Relaxed structures from a DFT study of MoOI2 adsorbed on Si-terminated tetragonal MoSi2(112)

They can include metastable forms and reference structures, such as a clean host or a free molecule. Learned potentials proposed many of the starting structures, and made any amorphous part.

A slab (I2Mo25OSi60), relaxed in rev-vdW-DF2 with the first 48 atoms held:
88
Lattice="12.8556 0 0 -3.222 9.6417 0 0 0 25" pbc="T T F"
Si 3.178 3.18 6
Si 9.606 3.18 6
Si -0.039 6.394 6
Si 6.389 6.394 6
Si 3.172 9.608 6
Si 9.6 9.608 6
Si 5.609 2.397 6.673
Si 12.036 2.397 6.673
Si 2.392 5.611 6.673
Si 8.82 5.611 6.673
Si -0.825 8.825 6.673
Si 5.603 8.825 6.673
Mo 1.581 1.583 7.321
Mo 8.009 1.583 7.321
Mo 4.793 4.797 7.321
Mo 11.22 4.797 7.321
Mo 1.576 8.011 7.321
Mo 8.004 8.011 7.321
Si 3.982 0.769 7.968
Si 10.41 0.769 7.968
Si 0.765 3.983 7.968
Si 7.193 3.983 7.968
Si 3.977 7.197 7.968
Si 10.404 7.197 7.968
Si 3.196 3.199 8.641
Si 9.624 3.199 8.641
Si -0.02 6.413 8.641
Si 6.407 6.413 8.641
Si 3.191 9.627 8.641
Si 9.619 9.627 8.641
Mo 5.597 2.385 9.289
Mo 12.024 2.385 9.289
Mo 2.38 5.599 9.289
Mo 8.808 5.599 9.289
Mo -0.836 8.813 9.289
Mo 5.591 8.813 9.289
Si 1.57 1.571 9.937
Si 7.997 1.571 9.937
Si 4.781 4.785 9.937
Si 11.209 4.785 9.937
Si 1.564 7.999 9.937
Si 7.992 7.999 9.937
Si 4 0.787 10.609
Si 10.428 0.787 10.609
Si 0.784 4.001 10.609
Si 7.212 4.001 10.609
Si 3.995 7.215 10.609
Si 10.423 7.215 10.609
Mo 9.613 3.186 11.241
Mo 3.196 3.196 11.256
Mo -0.033 6.403 11.294
Mo 6.408 6.413 11.291
Mo 3.186 9.615 11.261
Mo 9.602 9.637 11.268
Si 5.608 2.4 11.845
Si 2.402 5.593 11.846
Si 5.614 8.821 11.843
Si 12.039 2.402 11.861
Si 8.832 5.592 11.861
Si -0.831 8.826 11.86
Si 11.2 4.801 12.592
Si 7.978 1.589 12.686
Si 4.769 4.798 12.741
Si 1.56 8.041 12.695
Si 8.004 8.027 12.748
Si 1.574 1.591 12.755
Mo 4.008 0.807 13.145
Mo 0.791 4.016 13.145
Mo 10.427 7.215 13.142
Mo 10.448 0.823 13.187
Mo 7.227 4.007 13.156
Mo 4.006 7.246 13.177
Si 9.555 3.189 13.848
Si 6.323 0 13.869
Si 3.125 3.214 13.876
Si 6.321 6.425 13.885
Si 9.618 9.614 13.854
Si -0.126 6.407 13.985
Si 5.537 2.569 14.308
Si 2.263 5.867 14.298
Si 5.469 9.104 14.297
Si 11.967 2.557 14.37
Si 8.637 5.878 14.408
Si -0.854 8.984 14.46
Mo 11.158 4.846 15.171
O 9.42 5.467 15.826
I -0.852 9.062 16.971
I 0.134 4.738 17.12

A slab (I2Mo25OSi60), relaxed in rev-vdW-DF2 with the first 48 atoms held:
88
Lattice="12.8556 0 0 -3.222 9.6417 0 0 0 25" pbc="T T F"
Si 3.178 3.18 6
Si 9.606 3.18 6
Si -0.039 6.394 6
Si 6.389 6.394 6
Si 3.172 9.608 6
Si 9.6 9.608 6
Si 5.609 2.397 6.673
Si 12.036 2.397 6.673
Si 2.392 5.611 6.673
Si 8.82 5.611 6.673
Si -0.825 8.825 6.673
Si 5.603 8.825 6.673
Mo 1.581 1.583 7.321
Mo 8.009 1.583 7.321
Mo 4.793 4.797 7.321
Mo 11.22 4.797 7.321
Mo 1.576 8.011 7.321
Mo 8.004 8.011 7.321
Si 3.982 0.769 7.968
Si 10.41 0.769 7.968
Si 0.765 3.983 7.968
Si 7.193 3.983 7.968
Si 3.977 7.197 7.968
Si 10.404 7.197 7.968
Si 3.196 3.199 8.641
Si 9.624 3.199 8.641
Si -0.02 6.413 8.641
Si 6.407 6.413 8.641
Si 3.191 9.627 8.641
Si 9.619 9.627 8.641
Mo 5.597 2.385 9.289
Mo 12.024 2.385 9.289
Mo 2.38 5.599 9.289
Mo 8.808 5.599 9.289
Mo -0.836 8.813 9.289
Mo 5.591 8.813 9.289
Si 1.57 1.571 9.937
Si 7.997 1.571 9.937
Si 4.781 4.785 9.937
Si 11.209 4.785 9.937
Si 1.564 7.999 9.937
Si 7.992 7.999 9.937
Si 4 0.787 10.609
Si 10.428 0.787 10.609
Si 0.784 4.001 10.609
Si 7.212 4.001 10.609
Si 3.995 7.215 10.609
Si 10.423 7.215 10.609
Mo 3.183 3.186 11.289
Mo 9.62 3.199 11.269
Mo -0.036 6.405 11.304
Mo 6.397 6.406 11.266
Mo 3.186 9.613 11.258
Mo 9.605 9.623 11.262
Si 12.029 2.403 11.841
Si 8.818 5.618 11.845
Si 5.59 8.84 11.843
Si 5.622 2.405 11.874
Si 2.428 5.561 11.886
Si -0.833 8.819 11.853
Si 1.578 1.581 12.567
Si 1.556 8.073 12.634
Si 8.004 1.585 12.72
Si 11.207 4.769 12.712
Si 7.988 8.005 12.698
Si 4.815 4.839 12.758
Mo 4 0.786 13.15
Mo 10.424 0.824 13.157
Mo 0.781 4 13.203
Mo 7.249 4.025 13.154
Mo -2.419 7.254 13.191
Mo 4.033 7.266 13.175
Si 12.767 0.001 13.855
Si 3.528 3.122 13.885
Si 9.598 3.197 13.86
Si -0.197 6.331 13.95
Si 6.433 6.379 13.88
Si 3.172 9.626 13.857
Si 8.943 5.613 14.328
Si 2.099 6.23 14.277
Si 5.809 8.771 14.319
Si 5.818 2.363 14.409
Si 11.991 2.436 14.416
Si -0.862 9.02 14.395
O 2.189 3.531 14.844
Mo 1.445 1.627 15.105
I -0.505 2.627 17.013
I -0.993 9.373 17.062

A slab (I2Mo25OSi60), relaxed in rev-vdW-DF2 with the first 48 atoms held:
88
Lattice="12.8556 0 0 -3.222 9.6417 0 0 0 25" pbc="T T F"
Si 3.178 3.18 6
Si 9.606 3.18 6
Si -0.039 6.394 6
Si 6.389 6.394 6
Si 3.172 9.608 6
Si 9.6 9.608 6
Si 5.609 2.397 6.673
Si 12.036 2.397 6.673
Si 2.392 5.611 6.673
Si 8.82 5.611 6.673
Si -0.825 8.825 6.673
Si 5.603 8.825 6.673
Mo 1.581 1.583 7.321
Mo 8.009 1.583 7.321
Mo 4.793 4.797 7.321
Mo 11.22 4.797 7.321
Mo 1.576 8.011 7.321
Mo 8.004 8.011 7.321
Si 3.982 0.769 7.968
Si 10.41 0.769 7.968
Si 0.765 3.983 7.968
Si 7.193 3.983 7.968
Si 3.977 7.197 7.968
Si 10.404 7.197 7.968
Si 3.196 3.199 8.641
Si 9.624 3.199 8.641
Si -0.02 6.413 8.641
Si 6.407 6.413 8.641
Si 3.191 9.627 8.641
Si 9.619 9.627 8.641
Mo 5.597 2.385 9.289
Mo 12.024 2.385 9.289
Mo 2.38 5.599 9.289
Mo 8.808 5.599 9.289
Mo -0.836 8.813 9.289
Mo 5.591 8.813 9.289
Si 1.57 1.571 9.937
Si 7.997 1.571 9.937
Si 4.781 4.785 9.937
Si 11.209 4.785 9.937
Si 1.564 7.999 9.937
Si 7.992 7.999 9.937
Si 4 0.787 10.609
Si 10.428 0.787 10.609
Si 0.784 4.001 10.609
Si 7.212 4.001 10.609
Si 3.995 7.215 10.609
Si 10.423 7.215 10.609
Mo 3.185 3.193 11.272
Mo 9.616 3.186 11.261
Mo -0.033 6.378 11.272
Mo 6.406 6.401 11.273
Mo 3.18 9.619 11.261
Mo 9.611 9.631 11.284
Si 5.612 2.41 11.843
Si 12.012 2.415 11.835
Si 8.825 5.605 11.847
Si 5.59 8.828 11.847
Si 2.396 5.603 11.861
Si -0.832 8.838 11.854
Si 11.222 4.764 12.571
Si 1.61 1.568 12.719
Si 8.027 1.575 12.73
Si 1.598 8.004 12.715
Si 8.003 7.979 12.693
Si 4.8 4.786 12.758
Mo 4.031 0.822 13.17
Mo 10.443 0.792 13.164
Mo 0.804 4.045 13.225
Mo 7.246 4.026 13.181
Mo -2.382 7.201 13.167
Mo 4.007 7.236 13.177
Si 3.234 3.179 13.871
Si 9.674 3.165 13.927
Si 0.009 6.402 13.894
Si 6.421 6.375 13.873
Si 9.637 9.416 13.899
Si 3.219 9.578 13.863
Si -0.483 2.004 14.217
Si 5.868 2.302 14.317
Si -0.495 8.707 14.324
Si 5.805 8.752 14.324
Si 8.964 5.545 14.391
Si 2.564 5.577 14.383
Mo -1.552 4.916 15.106
O -0.215 3.336 15.169
I 0.338 6.043 16.913
I 9.295 5.507 17.035

A slab (I2Mo25OSi60), relaxed in rev-vdW-DF2 with the first 48 atoms held:
88
Lattice="12.8556 0 0 -3.222 9.6417 0 0 0 25" pbc="T T F"
Si 3.178 3.18 6
Si 9.606 3.18 6
Si -0.039 6.394 6
Si 6.389 6.394 6
Si 3.172 9.608 6
Si 9.6 9.608 6
Si 5.609 2.397 6.673
Si 12.036 2.397 6.673
Si 2.392 5.611 6.673
Si 8.82 5.611 6.673
Si -0.825 8.825 6.673
Si 5.603 8.825 6.673
Mo 1.581 1.583 7.321
Mo 8.009 1.583 7.321
Mo 4.793 4.797 7.321
Mo 11.22 4.797 7.321
Mo 1.576 8.011 7.321
Mo 8.004 8.011 7.321
Si 3.982 0.769 7.968
Si 10.41 0.769 7.968
Si 0.765 3.983 7.968
Si 7.193 3.983 7.968
Si 3.977 7.197 7.968
Si 10.404 7.197 7.968
Si 3.196 3.199 8.641
Si 9.624 3.199 8.641
Si -0.02 6.413 8.641
Si 6.407 6.413 8.641
Si 3.191 9.627 8.641
Si 9.619 9.627 8.641
Mo 5.597 2.385 9.289
Mo 12.024 2.385 9.289
Mo 2.38 5.599 9.289
Mo 8.808 5.599 9.289
Mo -0.836 8.813 9.289
Mo 5.591 8.813 9.289
Si 1.57 1.571 9.937
Si 7.997 1.571 9.937
Si 4.781 4.785 9.937
Si 11.209 4.785 9.937
Si 1.564 7.999 9.937
Si 7.992 7.999 9.937
Si 4 0.787 10.609
Si 10.428 0.787 10.609
Si 0.784 4.001 10.609
Si 7.212 4.001 10.609
Si 3.995 7.215 10.609
Si 10.423 7.215 10.609
Mo 9.61 9.62 11.234
Mo 3.17 3.187 11.267
Mo 9.617 3.184 11.257
Mo -0.024 6.402 11.267
Mo 6.399 6.405 11.256
Mo 3.188 9.615 11.263
Si 5.604 8.817 11.823
Si 5.603 2.4 11.851
Si 12.022 2.405 11.918
Si 2.381 5.615 11.872
Si 8.847 5.598 11.855
Si -0.81 8.81 11.886
Si 1.575 1.583 12.524
Si 8.011 1.6 12.732
Si 4.791 4.794 12.726
Si 7.997 7.997 12.712
Si 11.234 4.778 12.785
Si 1.573 8.014 12.759
Mo 4.001 0.828 13.172
Mo 10.438 0.79 13.181
Mo 7.229 4.027 13.165
Mo -2.412 7.228 13.163
Mo 4.019 7.237 13.175
Mo 0.835 3.995 13.264
Si -0.001 6.422 13.848
Si -3.171 9.581 13.77
Si 3.274 3.157 13.945
Si 9.623 3.253 13.861
Si 6.374 6.405 13.852
Si 3.161 9.632 13.859
Si 8.753 5.816 14.345
Si 5.606 8.91 14.281
Si 5.716 2.426 14.352
Si 2.574 5.569 14.374
Si -0.831 8.904 14.48
Si 11.827 1.836 14.882
Mo 1.638 1.586 15.032
O 0.073 3.095 15.017
I 3.139 2.991 16.935
I 12.53 0.868 17.176
